Relaxed structures: R-3m Y2C(10-14) on I4/mmm Mn2Au(001)

2 cells of Y2C(10-14) on 5 of Mn2Au(001), with [20-2-1] along [2-10]; the film is strained by +2.4% and +0.0% in the plane and −0.9% along its normal. The learned potential PET-MAD placed the film on the substrate, for up to three pairs of terminations. DFT then relaxed up to 6 Å on each side of the interface, with the rest of the substrate held and the rest of the film rigid, and the same atoms of each slab alone.

The interface (15 Au, 10 C, 30 Mn and 20 Y atoms), relaxed in r2SCAN+rVV10:
75
Lattice="3.3062 6.6124 0 -6.6124 3.3062 0 0 0 38.4" pbc="T T F"
Au -1.653 1.653 7.423
Au -4.959 4.959 7.423
Au -1.653 4.959 7.423
Au 1.653 4.959 7.423
Au -1.653 8.265 7.423
Mn 0 0 8.849
Mn -3.306 3.306 8.849
Mn 0 3.306 8.849
Mn -3.306 6.612 8.849
Mn 0 6.612 8.849
Mn -1.653 1.653 10.224
Mn -4.959 4.959 10.224
Mn -1.653 4.959 10.224
Mn 1.653 4.959 10.224
Mn -1.653 8.265 10.224
Au 0 0 11.65
Au -3.306 3.306 11.65
Au 0 3.306 11.65
Au -3.306 6.612 11.65
Au 0 6.612 11.65
Mn -1.653 1.653 13.076
Mn -4.959 4.959 13.076
Mn -1.653 4.959 13.076
Mn 1.653 4.959 13.076
Mn -1.653 8.265 13.076
Mn -3.321 3.342 14.445
Mn -0.013 3.298 14.45
Mn -3.279 6.604 14.449
Mn -0.008 6.583 14.442
Mn 0.009 0.019 14.471
Au -1.708 1.642 15.838
Au 1.686 4.928 15.837
Au -1.617 8.293 15.848
Au -1.653 4.934 15.871
Au -4.97 5.015 15.906
Mn -0.102 3.262 17.341
Mn 0.005 6.496 17.294
Mn -3.185 6.632 17.316
Mn -6.586 3.358 17.445
Mn -3.355 3.434 17.367
Mn -1.915 1.626 18.499
Mn 1.676 4.836 18.49
Mn -1.469 8.24 18.534
Mn -4.931 5.297 18.721
Mn -1.606 4.916 18.79
C -4.837 5.707 20.706
Y 0.375 6.221 20.712
Y -2.923 6.98 20.706
Y -0.516 2.641 20.839
C -1.572 4.857 20.847
Y -3.771 3.635 20.9
Y -4.871 6.172 23.212
Y -1.545 4.666 23.298
C -0.611 2.324 23.39
C -3.944 3.874 23.416
Y -3.027 1.626 23.541
Y -6.371 3.268 23.475
Y -0.665 2.228 25.849
Y -3.971 3.881 25.849
C -3.07 1.541 25.939
C -6.376 3.194 25.939
Y 1.135 5.81 26.029
Y -2.172 7.463 26.029
Y 0.212 8.107 28.42
Y -3.094 9.76 28.42
Y -1.297 5.083 28.487
C 1.106 5.766 28.49
Y -4.603 6.736 28.487
C -2.2 7.42 28.49
C -1.374 4.938 30.867
Y 1.049 5.643 30.9
C -4.68 6.591 30.867
Y -2.257 7.296 30.9
Y -0.412 2.733 31.07
Y -3.719 4.386 31.07

The strained slab of R-3m Y2C(10-14) alone (10 C and 20 Y atoms), relaxed in r2SCAN+rVV10:
30
Lattice="3.3062 6.6124 0 -6.6124 3.3062 0 0 0 24" pbc="T T F"
Y 0.984 5.471 6.873
Y -2.322 7.124 6.873
Y -0.471 2.559 7.03
Y -3.777 4.212 7.03
C -1.368 4.9 7.081
C -4.674 6.553 7.081
C -0.549 2.403 9.439
C -3.855 4.056 9.439
Y -1.439 4.755 9.447
Y -4.745 6.408 9.447
Y -2.97 1.693 9.511
Y -6.276 3.346 9.511
Y -0.6 2.304 11.907
Y -3.906 3.957 11.907
C -3.005 1.618 11.997
C -6.311 3.271 11.997
Y 1.2 5.887 12.087
Y -2.107 7.54 12.087
Y -3.029 1.572 14.478
Y -6.335 3.225 14.478
Y -1.232 5.16 14.545
C 1.171 5.843 14.547
Y -4.538 6.813 14.545
C -2.135 7.496 14.547
C -1.309 5.014 16.925
C -4.615 6.668 16.925
Y 1.114 5.72 16.958
Y -2.193 7.373 16.958
Y -0.347 2.81 17.128
Y -3.654 4.463 17.128

The interface (15 Au, 10 C, 30 Mn and 20 Y atoms), relaxed in r2SCAN+rVV10:
75
Lattice="3.3062 6.6124 0 -6.6124 3.3062 0 0 0 38.4" pbc="T T F"
Mn 0 0 7.422
Mn -3.306 3.306 7.422
Mn 0 3.306 7.422
Mn -3.306 6.612 7.422
Mn 0 6.612 7.422
Mn -1.653 1.653 8.797
Mn -4.959 4.959 8.797
Mn -1.653 4.959 8.797
Mn 1.653 4.959 8.797
Mn -1.653 8.265 8.797
Au 0 0 10.223
Au -3.306 3.306 10.223
Au 0 3.306 10.223
Au -3.306 6.612 10.223
Au 0 6.612 10.223
Mn -1.653 1.653 11.649
Mn -4.959 4.959 11.649
Mn -1.653 4.959 11.649
Mn 1.653 4.959 11.649
Mn -1.653 8.265 11.649
Mn 0 0 13.024
Mn -3.306 3.306 13.024
Mn 0 3.306 13.024
Mn -3.306 6.612 13.024
Mn 0 6.612 13.024
Au -1.638 1.649 14.431
Au -4.972 4.954 14.428
Au 1.648 4.974 14.435
Au -1.674 8.258 14.434
Au -1.651 4.971 14.466
Mn -3.296 3.295 15.808
Mn 0.01 3.335 15.855
Mn -3.343 6.594 15.858
Mn -0.019 6.64 15.864
Mn 3.301 6.608 15.862
Mn -1.556 1.679 17.216
Mn -4.951 4.904 17.218
Mn 1.602 5.054 17.239
Mn -1.785 8.202 17.231
Mn -1.66 4.991 17.443
Au -3.38 3.131 18.5
Au 0.141 3.275 18.658
Au 3.29 6.62 18.71
Au -3.508 6.678 18.686
Au 0.046 6.817 18.684
Y -1.538 2.101 20.691
Y -4.53 4.603 20.652
Y 1.303 5.23 20.735
Y -1.88 7.92 20.75
C 3.279 6.623 20.926
C -3.184 3.264 22.165
Y -1.531 4.833 23.223
Y -3.239 9.613 23.207
C 0.986 5.476 23.264
C -2.312 7.245 23.251
Y -4.744 6.569 23.392
Y 0.028 7.876 23.453
Y 0.89 5.442 25.706
Y -2.417 7.095 25.706
C -1.515 4.755 25.796
C -4.821 6.408 25.796
Y -0.617 2.412 25.885
Y -3.923 4.065 25.885
Y -3.049 1.685 28.344
C -0.645 2.368 28.346
Y -6.355 3.338 28.344
C -3.951 4.021 28.346
Y -1.539 4.709 28.276
Y -4.845 6.362 28.276
C 0.181 8.152 30.724
C -3.125 9.805 30.724
Y -0.703 2.245 30.757
Y -4.009 3.898 30.757
Y 1.142 5.947 30.926
Y -2.164 7.6 30.926
